Relaxed crystal structures

RbYBeF6 (P21/m), relaxed in r2SCAN:
{"group": "P2_1/m", "cell": {"a": 6.431, "b": 5.839, "c": 7.167, "beta": 113.68}, "sites": [["Rb", "2e", 0.082, 0.25, 0.2169], ["Y", "2e", 0.3912, 0.25, 0.821], ["Be", "2e", 0.7676, 0.25, 0.5347], ["F", "2e", 0.5685, 0.25, 0.6009], ["F", "2e", 0.9949, 0.25, 0.7281], ["F", "4f", 0.24, 0.5361, 0.5964], ["F", "4f", 0.3215, 0.5013, 0.0303]]}

Rb3YF6 (R3), relaxed in r2SCAN:
{"group": "R3", "cell": {"a": 6.718, "c": 16.332}, "sites": [["Rb", "3a", 0, 0, 0.28], ["Rb", "3a", 0, 0, 0.7817], ["Rb", "3a", 0, 0, 0.014], ["Y", "3a", 0, 0, 0.5087], ["F", "9b", 0.0308, 0.4242, 0.2439], ["F", "9b", 0.939, 0.5668, 0.7595]]}

Rb3YF6 (R-3), relaxed in r2SCAN:
{"group": "R-3", "cell": {"a": 6.789, "c": 15.927}, "sites": [["Rb", "6c", 0, 0, 0.2649], ["Rb", "3a", 0, 0, 0], ["Y", "3b", 0, 0, 0.5], ["F", "18f", 0.0559, 0.4316, 0.2471]]}

Rb2AgYF6 (I4/m), relaxed in r2SCAN:
{"group": "I4/m", "cell": {"a": 6.312, "c": 9.258}, "sites": [["Rb", "4d", 0, 0.5, 0.25], ["Ag", "2b", 0, 0, 0.5], ["Y", "2a", 0, 0, 0], ["F", "4e", 0, 0, 0.2341], ["F", "8h", 0.1748, 0.2948, 0]]}

Cs2RbYF6 (P-1), relaxed in r2SCAN:
{"group": "P-1", "cell": {"a": 6.734, "b": 6.874, "c": 6.769, "alpha": 59.57, "beta": 60.17, "gamma": 60.73}, "sites": [["Cs", "2i", 0.2541, 0.2421, 0.2567], ["Rb", "1h", 0.5, 0.5, 0.5], ["Y", "1a", 0, 0, 0], ["F", "2i", 0.7531, 0.193, 0.2514], ["F", "2i", 0.2719, 0.8403, 0.1694], ["F", "2i", 0.1451, 0.2934, 0.7455]]}

Rb2YF5 (Cmcm), relaxed in r2SCAN:
{"group": "Cmcm", "cell": {"a": 11.928, "b": 6.853, "c": 7.351}, "sites": [["Rb", "8e", 0.3406, 0, 0], ["Y", "4c", 0, 0.0789, 0.25], ["F", "4c", 0, 0.3984, 0.25], ["F", "8g", 0.1803, 0.126, 0.25], ["F", "8f", 0, 0.1739, 0.5544]]}

CsRbYF5 (C2221), relaxed in r2SCAN:
{"group": "C222_1", "cell": {"a": 12.264, "b": 6.984, "c": 7.432}, "sites": [["Cs", "4a", 0.3307, 0, 0], ["Rb", "4a", 0.6521, 0, 0], ["Y", "4b", 0, 0.0741, 0.25], ["F", "4b", 0, 0.3875, 0.25], ["F", "8c", 0.1748, 0.114, 0.2776], ["F", "8c", 0.9856, 0.1704, 0.554]]}

RbYSnF6 (P21/m), relaxed in r2SCAN:
{"group": "P2_1/m", "cell": {"a": 8.829, "b": 5.899, "c": 6.976, "beta": 118.65}, "sites": [["Rb", "2e", 0.9339, 0.25, 0.2772], ["Y", "2e", 0.3878, 0.25, 0.8155], ["Sn", "2e", 0.7592, 0.25, 0.6908], ["F", "2e", 0.5002, 0.25, 0.5645], ["F", "2e", 0.1115, 0.25, 0.7265], ["F", "4f", 0.2558, 0.5206, 0.5451], ["F", "4f", 0.3779, 0.516, 0.0408]]}
